Relaxed point defects in CaTi3O7 (Pnma)

Each is one defect in a periodic cell, named by the atoms that it adds and removes. Nearby atoms may have rearranged, and its site needn't be the most stable one. Unless it was free, the lattice is the bulk crystal's, which may come from another functional.

O in place of one Ti atom (Ca8O57Ti23, charge -4), loosely relaxed in r2SCAN:
88
Lattice="0 0 -10.7507 10.2818 0 -5.3754 0 -10.5527 -5.3754" pbc="T T T"
O 10.139 -9.98 -20.067
Ti 8.52 -10.388 -19.936
O 7.554 -9.319 -18.554
Ti 8.055 -7.917 -17.271
O 9.735 -7.877 -17.203
O 2.375 -9.263 -16.433
O 7.457 -9.286 -15.999
O 7.393 -6.535 -16.005
O 7.823 -3.989 -15.882
Ti 3.191 -10.328 -14.962
Ca 0.859 -7.928 -15.011
Ti 3.173 -5.495 -14.95
O 4.826 -9.876 -14.924
O 10.014 -9.888 -14.784
O 4.779 -6.026 -14.783
O 9.882 -6.047 -14.714
Ti 8.405 -10.336 -14.605
Ti 8.301 -5.501 -14.61
Ti 7.222 -2.602 -14.577
O 5.537 -2.629 -14.468
Ca 5.873 -7.955 -14.413
O 2.258 -9.372 -13.696
O 2.12 -6.381 -13.726
O 2.793 -3.945 -13.724
O 7.703 -9.223 -13.254
O 7.951 -3.972 -13.327
O 7.939 -1.32 -13.262
O 7.48 -6.491 -13.179
O 4.947 -8.251 -12.41
Ca 4.239 -2.612 -12.412
Ti 1.862 -5.114 -12.324
O 0.279 -4.477 -12.242
O 5.469 -4.46 -11.996
O 5.433 -0.72 -12.016
Ti 8.128 -7.885 -11.856
Ti 7.058 -4.993 -11.915
Ti 7.037 -0.228 -11.914
Ti 6.886 -10.525 -11.84
Ca 9.493 -2.596 -11.795
O 9.83 -7.819 -11.725
O 6.037 -8.685 -11.559
O 2.177 -6.375 -10.95
O 2.283 -9.407 -10.926
O 2.822 -3.922 -10.921
O 2.715 -1.256 -10.933
O 7.432 -6.466 -10.625
O 7.854 -9.244 -10.47
O 7.896 -3.948 -10.481
O 7.876 -1.273 -10.502
Ca 0.859 -7.927 -9.895
Ti 3.155 -5.476 -9.663
O 0.38 -2.626 -9.746
Ti 2.083 -2.623 -9.661
Ti 3.18 -10.379 -9.626
O 4.756 -6.033 -9.579
O 4.813 -9.975 -9.418
Ca 5.89 -7.989 -9.302
O 9.858 -6.039 -9.316
Ti 8.29 -5.478 -9.224
O 5.54 -2.631 -9.085
Ti 7.228 -2.581 -9.149
O 2.779 -1.316 -8.355
O 2.665 -4.005 -8.344
O 2.299 -9.275 -8.215
O 2.286 -6.551 -8.227
O 7.867 -3.975 -7.904
O 7.877 -1.224 -7.923
O 7.42 -6.532 -7.818
O 4.686 -7.92 -7.124
Ti 2.996 -7.912 -6.995
Ca 4.241 -2.634 -7.043
Ti 1.863 -5.084 -6.93
Ti 1.937 -0.088 -6.934
O 0.251 -4.589 -6.82
O 0.336 -0.681 -6.828
O 5.361 -4.583 -6.623
O 5.414 -0.779 -6.645
Ti 6.973 -5.053 -6.541
Ca 9.394 -2.581 -6.424
O 2.388 -6.552 -5.685
O 2.726 -4.011 -5.549
O 2.827 -1.345 -5.531
O 7.819 -1.227 -5.1
O 0.39 -2.647 -4.366
Ti 2.09 -2.642 -4.28
O 2.635 -1.273 -2.948
Ti 1.835 -0.173 -1.543
O 0.215 -0.635 -1.439

O in place of one Ti atom (Ca8O57Ti23, charge -1, atomic moments summing to 0.9 μB), loosely relaxed in r2SCAN:
88
Lattice="0 0 -10.7507 10.2818 0 -5.3754 0 -10.5527 -5.3754" pbc="T T T"
O 9.962 -9.833 -20.088
Ti 8.357 -10.308 -19.987
O 7.508 -9.272 -18.569
Ti 8.137 -7.913 -17.252
O 9.82 -7.906 -17.158
O 2.425 -9.291 -16.374
O 7.443 -9.274 -16.008
O 7.485 -6.542 -15.986
O 7.934 -3.993 -15.889
Ca 0.876 -7.896 -15.042
Ti 3.237 -10.361 -14.945
O 4.848 -9.881 -14.859
O 4.893 -5.881 -14.863
Ti 3.24 -5.488 -14.887
O 10.001 -5.965 -14.769
O 9.943 -9.838 -14.726
Ti 8.339 -10.312 -14.621
Ti 8.398 -5.488 -14.61
Ti 7.291 -2.625 -14.574
Ca 5.892 -7.873 -14.465
O 5.613 -2.615 -14.495
O 2.864 -3.92 -13.848
O 2.507 -6.741 -13.699
O 2.347 -9.355 -13.56
O 7.962 -3.986 -13.31
O 7.951 -1.261 -13.315
O 7.532 -9.259 -13.192
O 7.573 -6.539 -13.19
Ca 4.277 -2.705 -12.482
O 4.804 -7.957 -12.391
Ti 3.096 -7.875 -12.328
O 1.594 -4.85 -12.026
O 5.482 -4.568 -11.995
O 5.429 -0.746 -12.045
Ti 8.184 -7.902 -11.874
Ti 7.08 -5.049 -11.918
O 0.428 -4.589 -11.894
Ti 7.021 -0.231 -11.935
O 9.865 -7.914 -11.753
Ca 9.498 -2.662 -11.713
O 2.363 -9.344 -11.022
O 2.599 -6.777 -10.861
O 2.755 -4.008 -10.908
O 2.782 -1.305 -10.89
O 7.461 -9.254 -10.623
O 7.515 -6.543 -10.614
O 7.889 -3.995 -10.477
O 7.859 -1.274 -10.5
O 0.387 -2.716 -9.882
Ca 0.856 -7.925 -9.739
Ti 3.219 -10.346 -9.605
Ti 3.243 -5.564 -9.629
Ti 2.075 -2.658 -9.643
O 4.832 -9.866 -9.496
O 4.886 -5.901 -9.439
O 9.988 -5.959 -9.213
Ti 8.376 -5.49 -9.211
Ti 7.244 -2.632 -9.182
Ca 5.909 -7.896 -9.139
O 5.564 -2.647 -9.083
O 2.69 -4.021 -8.374
O 2.715 -1.323 -8.332
O 2.35 -9.268 -8.196
O 2.349 -6.566 -8.186
O 7.998 -3.987 -7.903
O 7.91 -1.253 -7.932
O 7.518 -6.537 -7.807
O 4.736 -7.903 -7.033
Ca 4.273 -2.658 -7.032
Ti 3.042 -7.898 -6.926
Ti 1.877 -5.077 -6.91
Ti 1.903 -0.247 -6.889
O 0.246 -4.63 -6.815
O 0.289 -0.738 -6.8
O 5.463 -4.539 -6.651
O 5.416 -0.702 -6.671
Ti 7.004 -0.18 -6.551
Ti 7.051 -5.051 -6.531
Ca 9.411 -2.494 -6.491
O 2.395 -6.544 -5.654
O 2.737 -3.99 -5.598
O 2.822 -1.301 -5.52
O 7.882 -1.241 -5.146
Ti 2.098 -2.68 -4.265
O 0.378 -2.702 -4.238
O 2.716 -1.257 -2.956
Ti 1.928 -0.201 -1.532
O 0.298 -0.618 -1.428

O in place of one Ti atom (Ca8O57Ti23, charge -3, atomic moments summing to 0.8 μB), loosely relaxed in r2SCAN:
88
Lattice="0 0 -10.7507 10.2818 0 -5.3754 0 -10.5527 -5.3754" pbc="T T T"
O 10.005 -9.902 -20.102
Ti 8.401 -10.358 -19.992
O 7.52 -9.295 -18.584
Ti 8.109 -7.911 -17.304
O 9.788 -7.909 -17.237
O 2.392 -9.273 -16.394
O 7.458 -9.269 -16.024
O 7.448 -6.541 -16.03
O 7.856 -3.99 -15.901
Ti 3.207 -10.345 -14.928
Ca 0.886 -7.928 -14.945
Ti 3.173 -5.501 -14.932
O 4.841 -9.87 -14.817
O 4.796 -6.008 -14.829
O 9.963 -9.832 -14.729
O 9.936 -6.038 -14.728
Ti 8.361 -10.311 -14.611
Ca 5.92 -7.92 -14.611
Ti 8.355 -5.499 -14.628
Ti 7.227 -2.619 -14.594
O 5.545 -2.645 -14.468
O 2.247 -9.405 -13.667
O 2.171 -6.406 -13.679
O 2.792 -3.957 -13.699
O 7.951 -3.979 -13.344
O 7.923 -1.296 -13.304
O 7.578 -9.226 -13.232
O 7.523 -6.519 -13.214
O 4.904 -7.799 -12.495
Ca 4.254 -2.628 -12.389
Ti 1.885 -5.13 -12.287
O 0.289 -4.527 -12.213
O 5.466 -4.515 -12.037
O 5.436 -0.715 -12.002
Ti 8.172 -7.889 -11.879
Ti 7.059 -5.02 -11.949
Ti 7.039 -0.224 -11.933
O 9.85 -7.866 -11.758
Ca 9.505 -2.598 -11.801
O 5.573 -8.558 -11.623
O 2.354 -9.421 -10.904
O 2.237 -6.394 -10.92
O 2.833 -3.932 -10.886
O 2.733 -1.265 -10.899
O 7.455 -6.507 -10.652
O 7.632 -9.251 -10.578
O 7.872 -3.96 -10.513
O 7.877 -1.259 -10.509
Ca 0.898 -7.938 -9.888
O 0.377 -2.624 -9.736
Ti 3.222 -10.397 -9.588
Ti 3.17 -5.477 -9.617
Ti 2.08 -2.633 -9.635
O 4.787 -5.997 -9.52
O 4.866 -9.985 -9.421
O 9.893 -6.012 -9.365
Ti 8.318 -5.474 -9.257
Ca 5.862 -7.954 -9.211
Ti 7.223 -2.598 -9.182
O 5.539 -2.648 -9.108
O 2.644 -4.014 -8.31
O 2.781 -1.33 -8.323
O 2.339 -9.286 -8.184
O 2.301 -6.567 -8.188
O 7.899 -3.967 -7.938
O 7.854 -1.215 -7.929
O 7.475 -6.533 -7.843
O 4.707 -7.917 -7.044
Ca 4.23 -2.685 -7.023
Ti 3.008 -7.918 -6.95
Ti 1.836 -5.1 -6.899
Ti 1.944 -0.118 -6.898
O 0.22 -4.616 -6.802
O 0.331 -0.671 -6.799
O 5.384 -0.8 -6.662
Ti 7.023 -5.048 -6.565
O 5.411 -4.59 -6.645
Ti 6.897 -0.081 -6.543
Ca 9.449 -2.608 -6.435
O 2.366 -6.567 -5.65
O 2.713 -4.028 -5.529
O 2.84 -1.36 -5.498
O 7.798 -1.238 -5.15
Ti 2.088 -2.652 -4.253
O 0.386 -2.642 -4.348
O 2.659 -1.287 -2.918
Ti 1.862 -0.187 -1.516
O 0.238 -0.643 -1.429

Ca in place of one O atom (Ca9O55Ti24, charge +2), loosely relaxed in r2SCAN:
88
Lattice="0 0 -10.7507 10.2818 0 -5.3754 0 -10.5527 -5.3754" pbc="T T T"
O 10.019 -9.833 -20.186
Ti 8.431 -10.348 -20.063
O 7.618 -9.257 -18.64
Ti 8.271 -7.914 -17.386
O 10.047 -7.917 -17.403
O 2.485 -9.232 -16.277
O 7.585 -9.252 -16.124
O 7.581 -6.583 -16.137
O 7.888 -4.008 -15.924
Ca 5.814 -7.885 -15.316
Ti 3.141 -10.282 -14.768
O 10.025 -9.846 -14.757
Ti 3.197 -5.51 -14.778
Ti 8.425 -10.342 -14.69
O 9.97 -5.929 -14.717
Ti 8.356 -5.499 -14.659
O 4.785 -6.069 -14.568
Ti 7.268 -2.655 -14.602
O 5.583 -2.598 -14.506
O 4.69 -9.601 -14.347
O 2.75 -3.971 -13.592
O 2.125 -9.241 -13.473
O 2.153 -6.565 -13.489
O 7.94 -4.025 -13.355
O 7.952 -1.278 -13.387
O 7.537 -9.316 -13.258
O 7.506 -6.596 -13.275
Ca 4.367 -2.625 -12.351
Ti 1.596 -7.863 -12.164
Ti 1.877 -5.039 -12.177
O 0.248 -4.618 -12.151
Ca 4.694 -9.088 -12.1
O 9.929 -7.906 -12.1
Ti 8.211 -7.911 -12.024
Ti 7.041 -5.091 -11.988
O 5.438 -4.614 -12.043
O 5.477 -0.585 -12.03
Ti 7.125 -0.237 -11.996
Ca 9.532 -2.733 -11.809
O 2.258 -9.233 -10.92
O 2.15 -6.562 -10.843
O 2.835 -3.989 -10.821
O 2.885 -1.236 -10.761
O 7.523 -9.307 -10.742
O 7.532 -6.607 -10.709
O 7.874 -4.021 -10.575
O 7.898 -1.275 -10.555
O 4.721 -9.59 -9.844
O 4.786 -6.172 -9.693
O 0.495 -2.637 -9.684
Ti 3.216 -5.531 -9.578
Ti 2.181 -2.642 -9.55
Ti 3.147 -10.276 -9.55
O 10.014 -5.953 -9.455
Ti 8.409 -5.497 -9.338
Ti 7.289 -2.651 -9.246
Ca 0.737 -7.86 -8.961
O 5.613 -2.585 -9.047
Ca 5.97 -7.892 -8.937
O 2.85 -4.005 -8.252
O 2.726 -1.255 -8.189
O 2.466 -9.232 -8.06
O 2.479 -6.565 -8.057
O 7.977 -4.013 -8.019
O 8.084 -1.306 -8.011
O 7.622 -6.577 -7.885
Ca 4.388 -2.637 -6.942
Ti 3.174 -7.89 -6.791
Ti 2.049 -5.034 -6.811
O 0.414 -4.642 -6.782
O 0.155 -0.691 -6.76
Ti 1.772 -0.239 -6.81
O 4.916 -7.917 -6.745
O 5.492 -4.653 -6.68
O 5.571 -0.581 -6.677
Ti 7.13 -5.035 -6.628
Ti 7.271 -0.293 -6.622
Ca 9.614 -2.628 -6.412
O 2.495 -6.56 -5.536
O 2.886 -3.989 -5.401
O 2.799 -1.227 -5.444
O 7.986 -1.312 -5.177
Ca 0.793 -7.881 -4.547
O 0.465 -2.65 -4.327
Ti 2.151 -2.635 -4.18
O 2.801 -1.236 -2.879
O 0.394 -0.624 -1.368
Ti 2.023 -0.212 -1.414

Ca in place of one O atom (Ca9O55Ti24, charge +4), loosely relaxed in r2SCAN:
88
Lattice="0 0 -10.7507 10.2818 0 -5.3754 0 -10.5527 -5.3754" pbc="T T T"
O 10.028 -9.86 -20.194
Ti 8.434 -10.358 -20.07
O 7.65 -9.247 -18.635
O 10.123 -7.91 -17.462
Ti 8.325 -7.914 -17.398
O 2.481 -9.231 -16.268
O 7.627 -6.594 -16.152
O 7.637 -9.244 -16.136
O 7.872 -4.012 -15.929
Ca 5.881 -7.893 -15.287
Ti 3.146 -10.276 -14.789
O 10.062 -9.856 -14.775
Ti 3.218 -5.501 -14.809
Ti 8.459 -10.354 -14.696
O 9.988 -5.899 -14.724
Ti 8.368 -5.484 -14.662
O 4.79 -6.064 -14.604
Ti 7.244 -2.655 -14.611
O 5.557 -2.597 -14.518
O 4.68 -9.601 -14.364
O 2.748 -3.99 -13.6
O 2.143 -9.26 -13.434
O 2.162 -6.558 -13.437
O 7.918 -4.022 -13.361
O 7.934 -1.273 -13.396
O 7.551 -9.32 -13.272
O 7.503 -6.597 -13.286
Ca 4.423 -2.602 -12.364
Ti 1.656 -7.843 -12.152
Ti 1.888 -4.966 -12.176
O 0.262 -4.587 -12.157
Ca 4.659 -9.131 -12.081
O 9.902 -7.905 -12.074
Ti 8.177 -7.911 -12.02
Ti 7.022 -5.092 -11.993
O 5.412 -4.631 -12.045
O 5.474 -0.549 -12.022
Ti 7.128 -0.228 -11.997
Ca 9.492 -2.742 -11.831
O 2.306 -9.249 -10.979
O 2.142 -6.547 -10.881
O 2.823 -4.007 -10.795
O 7.504 -9.309 -10.743
O 7.522 -6.606 -10.706
O 2.873 -1.226 -10.741
O 7.859 -4.021 -10.583
O 7.896 -1.268 -10.557
O 4.7 -9.609 -9.798
O 4.768 -6.179 -9.67
O 0.483 -2.636 -9.678
Ti 3.132 -10.271 -9.512
O 10.035 -5.916 -9.463
Ti 3.216 -5.532 -9.544
Ti 2.16 -2.639 -9.539
Ti 8.422 -5.481 -9.348
Ti 7.279 -2.65 -9.253
O 5.602 -2.59 -9.056
Ca 6.008 -7.898 -8.949
Ca 0.641 -7.849 -8.821
O 2.845 -4.01 -8.251
O 2.724 -1.233 -8.198
O 2.452 -9.229 -8.041
O 2.481 -6.567 -8.046
O 7.971 -4.018 -8.026
O 8.085 -1.308 -8.017
O 7.663 -6.591 -7.886
Ca 4.441 -2.665 -6.95
Ti 3.194 -7.887 -6.778
Ti 2.036 -5.025 -6.802
O 0.407 -4.642 -6.785
O 0.152 -0.704 -6.771
Ti 1.769 -0.289 -6.811
O 4.917 -7.917 -6.732
O 5.487 -4.703 -6.693
O 5.565 -0.592 -6.682
Ti 7.133 -5.049 -6.636
Ti 7.266 -0.296 -6.634
Ca 9.57 -2.618 -6.419
O 2.488 -6.563 -5.525
O 2.89 -3.996 -5.391
O 2.767 -1.206 -5.424
O 7.973 -1.308 -5.183
Ca 0.723 -7.88 -4.575
O 0.459 -2.651 -4.336
Ti 2.133 -2.632 -4.18
O 2.792 -1.23 -2.875
O 0.379 -0.624 -1.369
Ti 2.003 -0.223 -1.405

Ca in place of one O atom (Ca9O55Ti24, charge +3, atomic moments summing to 0.9 μB), loosely relaxed in r2SCAN:
88
Lattice="0 0 -10.7507 10.2818 0 -5.3754 0 -10.5527 -5.3754" pbc="T T T"
O 10.032 -9.842 -20.178
Ti 8.442 -10.351 -20.063
O 7.631 -9.254 -18.635
Ti 8.284 -7.913 -17.388
O 10.061 -7.916 -17.413
O 2.486 -9.234 -16.277
O 7.598 -9.247 -16.131
O 7.599 -6.586 -16.143
O 7.879 -4.01 -15.923
Ca 5.83 -7.884 -15.317
Ti 3.147 -10.281 -14.779
O 10.031 -9.852 -14.76
Ti 3.203 -5.51 -14.784
Ti 8.43 -10.343 -14.688
O 9.981 -5.912 -14.718
Ti 8.365 -5.492 -14.657
O 4.784 -6.071 -14.572
Ti 7.256 -2.654 -14.604
O 5.57 -2.597 -14.511
O 4.692 -9.607 -14.365
O 2.743 -3.978 -13.592
O 2.146 -9.259 -13.452
O 2.159 -6.555 -13.473
O 7.932 -4.021 -13.357
O 7.944 -1.273 -13.39
O 7.537 -9.317 -13.256
O 7.512 -6.593 -13.276
Ca 4.385 -2.619 -12.356
Ti 1.609 -7.859 -12.158
Ti 1.876 -5.019 -12.175
O 0.249 -4.611 -12.152
Ca 4.678 -9.101 -12.106
O 9.926 -7.906 -12.099
Ti 8.206 -7.908 -12.024
Ti 7.035 -5.089 -11.988
O 5.431 -4.616 -12.041
O 5.47 -0.57 -12.032
Ti 7.12 -0.237 -11.997
Ca 9.517 -2.738 -11.813
O 2.262 -9.253 -10.934
O 2.156 -6.551 -10.854
O 2.831 -3.995 -10.813
O 2.877 -1.231 -10.753
O 7.531 -9.308 -10.739
O 7.539 -6.605 -10.707
O 7.871 -4.019 -10.575
O 7.89 -1.268 -10.551
O 4.713 -9.59 -9.836
O 4.786 -6.174 -9.689
O 0.488 -2.639 -9.684
Ti 3.222 -5.533 -9.569
Ti 3.145 -10.274 -9.538
O 10.029 -5.933 -9.457
Ti 2.169 -2.645 -9.549
Ti 8.42 -5.489 -9.342
Ti 7.28 -2.65 -9.247
O 5.604 -2.589 -9.051
Ca 0.71 -7.856 -8.928
Ca 5.988 -7.894 -8.947
O 2.847 -4.007 -8.254
O 2.724 -1.246 -8.195
O 2.463 -9.233 -8.053
O 2.485 -6.565 -8.053
O 7.971 -4.015 -8.022
O 8.079 -1.304 -8.012
O 7.642 -6.582 -7.883
Ca 4.409 -2.649 -6.944
Ti 3.183 -7.888 -6.791
Ti 2.044 -5.029 -6.808
O 0.413 -4.64 -6.783
O 0.157 -0.7 -6.765
Ti 1.773 -0.265 -6.809
O 4.916 -7.916 -6.748
O 5.488 -4.675 -6.683
O 5.567 -0.584 -6.676
Ti 7.13 -5.036 -6.63
Ti 7.267 -0.295 -6.621
Ca 9.597 -2.626 -6.414
O 2.497 -6.562 -5.536
O 2.886 -3.993 -5.395
O 2.788 -1.221 -5.438
O 7.984 -1.309 -5.175
Ca 0.767 -7.877 -4.564
O 0.461 -2.65 -4.33
Ti 2.142 -2.637 -4.178
O 2.795 -1.232 -2.88
O 0.385 -0.624 -1.367
Ti 2.012 -0.218 -1.413

Ca in place of one Ti atom (Ca9O56Ti23, charge -2), loosely relaxed in r2SCAN:
88
Lattice="0 0 -10.7507 10.2818 0 -5.3754 0 -10.5527 -5.3754" pbc="T T T"
O 9.955 -9.888 -20.095
Ti 8.324 -10.274 -19.986
O 7.553 -9.166 -18.569
Ti 8.184 -7.789 -17.257
O 9.887 -7.732 -17.165
O 2.521 -9.35 -16.404
O 7.469 -9.174 -16.015
O 7.515 -6.498 -15.942
O 7.76 -3.95 -15.79
Ca 0.942 -8.036 -15.137
Ti 3.343 -10.431 -14.97
O 4.928 -9.856 -14.855
O 10.061 -5.849 -14.905
Ti 3.292 -5.541 -14.916
O 9.939 -9.826 -14.728
O 4.931 -5.884 -14.694
Ti 8.315 -10.255 -14.625
Ti 8.451 -5.4 -14.597
Ti 7.225 -2.602 -14.471
Ca 5.99 -7.843 -14.422
O 5.546 -2.657 -14.334
O 2.721 -4.086 -13.754
O 2.516 -6.818 -13.698
O 2.444 -9.424 -13.578
O 7.914 -1.177 -13.291
O 7.525 -9.2 -13.183
O 7.713 -6.472 -13.169
O 8.059 -3.907 -13.239
Ca 1.26 -5.378 -12.398
Ti 3.138 -7.988 -12.313
O 4.841 -7.982 -12.342
Ca 4.288 -2.794 -12.289
O 5.408 -0.681 -12.052
Ti 6.991 -0.128 -11.931
Ti 8.243 -7.85 -11.844
O 9.941 -7.935 -11.779
Ti 7.281 -5.028 -11.76
O 5.677 -4.541 -11.844
Ca 9.518 -2.615 -11.685
O 2.447 -9.405 -11.023
O 2.47 -6.777 -10.964
O 2.704 -4.067 -10.878
O 2.814 -1.344 -10.909
O 7.473 -9.228 -10.634
O 7.593 -6.546 -10.613
O 7.828 -1.187 -10.52
O 8.045 -3.94 -10.263
O 0.373 -2.713 -9.883
Ca 0.869 -7.952 -9.694
Ti 3.157 -5.543 -9.665
Ti 2.073 -2.734 -9.696
Ti 3.329 -10.397 -9.609
O 4.913 -9.823 -9.517
O 4.794 -5.897 -9.485
O 5.351 -2.494 -9.388
Ca 6.021 -7.768 -9.193
O 10.165 -6.136 -9.232
Ti 7.049 -2.551 -9.226
Ti 8.791 -5.196 -8.8
O 2.797 -1.385 -8.357
O 2.645 -4.068 -8.33
O 2.411 -9.331 -8.228
O 2.305 -6.621 -8.204
O 7.851 -1.164 -7.965
O 7.577 -6.386 -7.761
O 7.208 -3.662 -7.741
O 9.587 -4.427 -7.377
Ca 4.368 -2.781 -7.151
O 4.781 -7.911 -7.103
Ti 3.093 -7.942 -6.975
Ti 1.887 -5.128 -6.888
Ti 2.025 -0.337 -6.909
O 0.396 -0.771 -6.824
O 0.262 -4.667 -6.737
O 5.38 -0.726 -6.718
Ti 6.954 -0.145 -6.56
Ti 6.872 -5.005 -6.466
O 5.196 -4.828 -6.473
Ca 9.277 -2.457 -6.404
O 2.491 -6.608 -5.662
O 2.767 -4.054 -5.548
O 2.922 -1.371 -5.517
O 7.756 -1.213 -5.108
O 0.478 -2.68 -4.325
Ti 2.18 -2.728 -4.245
O 2.816 -1.323 -2.953
Ti 1.984 -0.266 -1.554
O 0.355 -0.691 -1.477

Ca in place of one Ti atom (Ca9O56Ti23, charge -1, atomic moments summing to 0.9 μB), loosely relaxed in r2SCAN:
88
Lattice="0 0 -10.7507 10.2818 0 -5.3754 0 -10.5527 -5.3754" pbc="T T T"
O 9.95 -9.888 -20.085
Ti 8.322 -10.28 -19.969
O 7.546 -9.196 -18.545
Ti 8.191 -7.832 -17.238
O 9.894 -7.714 -17.171
O 2.525 -9.344 -16.4
O 7.477 -9.193 -15.996
O 7.528 -6.519 -15.921
O 7.811 -3.963 -15.798
Ca 0.957 -8.053 -15.116
Ti 3.347 -10.425 -14.966
O 10.074 -5.84 -14.927
Ti 3.248 -5.536 -14.912
O 4.939 -9.873 -14.849
O 4.897 -5.885 -14.771
O 9.95 -9.814 -14.719
Ti 8.334 -10.251 -14.604
Ti 8.468 -5.411 -14.583
Ti 7.218 -2.603 -14.488
Ca 5.97 -7.842 -14.412
O 5.54 -2.67 -14.377
O 2.653 -4.082 -13.751
O 2.482 -6.8 -13.681
O 2.447 -9.404 -13.581
O 8.042 -3.915 -13.25
O 7.904 -1.199 -13.286
O 7.544 -9.198 -13.163
O 7.706 -6.475 -13.138
Ca 1.191 -5.398 -12.384
Ti 3.135 -7.971 -12.308
O 4.839 -7.949 -12.34
Ca 4.245 -2.808 -12.346
O 5.411 -0.73 -12.032
O 5.652 -4.535 -11.872
Ti 6.985 -0.155 -11.917
O 9.943 -7.936 -11.758
Ti 8.254 -7.848 -11.817
Ti 7.256 -5.009 -11.796
Ca 9.533 -2.608 -11.732
O 2.453 -9.388 -11.022
O 2.45 -6.754 -10.971
O 2.689 -4.06 -10.884
O 2.825 -1.342 -10.907
O 7.47 -9.209 -10.609
O 7.669 -6.495 -10.542
O 7.851 -1.195 -10.507
O 8.046 -3.938 -10.324
O 0.373 -2.715 -9.874
Ca 0.889 -7.952 -9.692
Ti 3.163 -5.535 -9.671
Ti 2.078 -2.73 -9.695
Ti 3.325 -10.398 -9.61
O 4.917 -9.851 -9.5
O 4.798 -5.918 -9.515
Ca 5.981 -7.804 -9.156
O 10.166 -6.122 -9.178
O 5.452 -2.542 -9.242
Ti 7.144 -2.531 -9.225
Ti 8.641 -5.355 -8.99
O 2.793 -1.369 -8.355
O 2.655 -4.058 -8.331
O 2.421 -9.325 -8.223
O 2.313 -6.612 -8.207
O 7.87 -1.181 -7.938
O 7.553 -6.455 -7.753
O 7.404 -3.78 -7.778
O 9.435 -4.41 -7.528
O 4.777 -7.895 -7.077
Ca 4.31 -2.722 -7.08
Ti 3.087 -7.933 -6.966
Ti 1.884 -5.123 -6.899
Ti 2.007 -0.309 -6.914
O 0.254 -4.673 -6.758
O 0.377 -0.733 -6.836
O 5.38 -0.687 -6.704
O 5.29 -4.72 -6.539
Ti 6.957 -0.127 -6.545
Ti 6.934 -5.05 -6.436
Ca 9.327 -2.408 -6.37
O 2.458 -6.6 -5.657
O 2.77 -4.054 -5.549
O 2.905 -1.36 -5.528
O 7.764 -1.211 -5.106
O 0.458 -2.641 -4.354
Ti 2.153 -2.717 -4.254
O 2.804 -1.321 -2.961
O 0.361 -0.659 -1.47
Ti 1.996 -0.256 -1.55

Ti in place of one O atom (Ca8O55Ti25, charge +2, atomic moments summing to 1.6 μB), loosely relaxed in r2SCAN:
88
Lattice="0 0 -10.7507 10.2818 0 -5.3754 0 -10.5527 -5.3754" pbc="T T T"
O 9.873 -9.809 -20.208
Ti 8.308 -10.339 -20.015
O 7.521 -9.263 -18.588
Ti 8.253 -7.916 -17.293
O 9.93 -7.937 -17.164
O 2.545 -9.24 -16.305
O 7.445 -9.257 -16.03
O 7.559 -6.556 -16.047
O 7.922 -4.011 -15.894
Ti 3.253 -5.45 -14.964
Ti 3.192 -10.287 -14.779
Ca 5.989 -7.818 -14.837
O 4.867 -5.912 -14.836
O 10.018 -5.905 -14.698
Ti 8.351 -10.321 -14.639
O 9.93 -9.764 -14.648
Ti 8.4 -5.48 -14.631
Ti 7.267 -2.66 -14.567
O 5.576 -2.583 -14.501
O 2.752 -3.993 -13.683
O 2.398 -6.576 -13.601
O 1.928 -9.338 -13.55
O 4.372 -8.998 -13.425
O 7.495 -6.587 -13.255
O 7.914 -4.026 -13.315
O 7.873 -1.279 -13.32
O 7.285 -9.316 -13.214
Ti 2.858 -8.023 -12.441
Ca 4.376 -2.629 -12.397
Ti 1.975 -5.095 -12.249
O 0.348 -4.707 -12.151
O 5.39 -4.664 -12.069
Ti 7.007 -5.103 -11.958
O 5.384 -0.568 -11.972
Ti 5.443 -9.465 -11.855
O 9.819 -7.994 -11.885
Ti 8.132 -7.918 -11.949
Ti 7.038 -0.2 -11.944
Ca 9.433 -2.716 -11.797
O 2.214 -9.303 -11.007
O 2.5 -6.603 -11.026
O 2.832 -4.002 -10.876
O 2.871 -1.244 -10.795
O 7.314 -9.325 -10.721
O 7.498 -6.592 -10.661
O 7.829 -4.023 -10.545
O 7.863 -1.259 -10.54
O 4.702 -9.502 -10.029
Ca 0.814 -7.847 -9.656
O 0.474 -2.654 -9.721
Ti 3.136 -10.284 -9.636
Ti 3.285 -5.502 -9.593
Ti 2.154 -2.635 -9.606
O 4.913 -5.916 -9.472
O 10.024 -5.92 -9.411
Ti 8.41 -5.488 -9.285
Ti 7.287 -2.647 -9.236
O 5.607 -2.525 -9.056
Ca 5.967 -7.813 -8.934
O 2.783 -4.016 -8.315
O 2.454 -9.259 -8.178
O 2.419 -6.572 -8.187
O 2.731 -1.259 -8.233
O 7.99 -4 -7.979
O 8.144 -1.327 -8.032
O 7.632 -6.553 -7.843
Ca 4.335 -2.708 -6.999
Ti 3.11 -7.887 -6.884
O 4.817 -7.895 -6.861
Ti 1.926 -5.061 -6.908
Ti 1.701 -0.241 -6.888
O 0.311 -4.624 -6.808
O 0.105 -0.729 -6.79
O 5.5 -4.622 -6.668
Ti 7.123 -5.047 -6.586
O 5.545 -0.794 -6.618
Ti 7.328 -0.433 -6.588
Ca 9.627 -2.715 -6.436
O 2.433 -6.533 -5.629
O 2.796 -3.968 -5.51
O 2.731 -1.215 -5.476
O 8.035 -1.351 -5.104
Ca 0.758 -7.904 -4.429
O 0.415 -2.643 -4.313
Ti 2.099 -2.631 -4.224
O 2.803 -1.228 -2.948
Ti 2.022 -0.217 -1.454
O 0.418 -0.699 -1.387
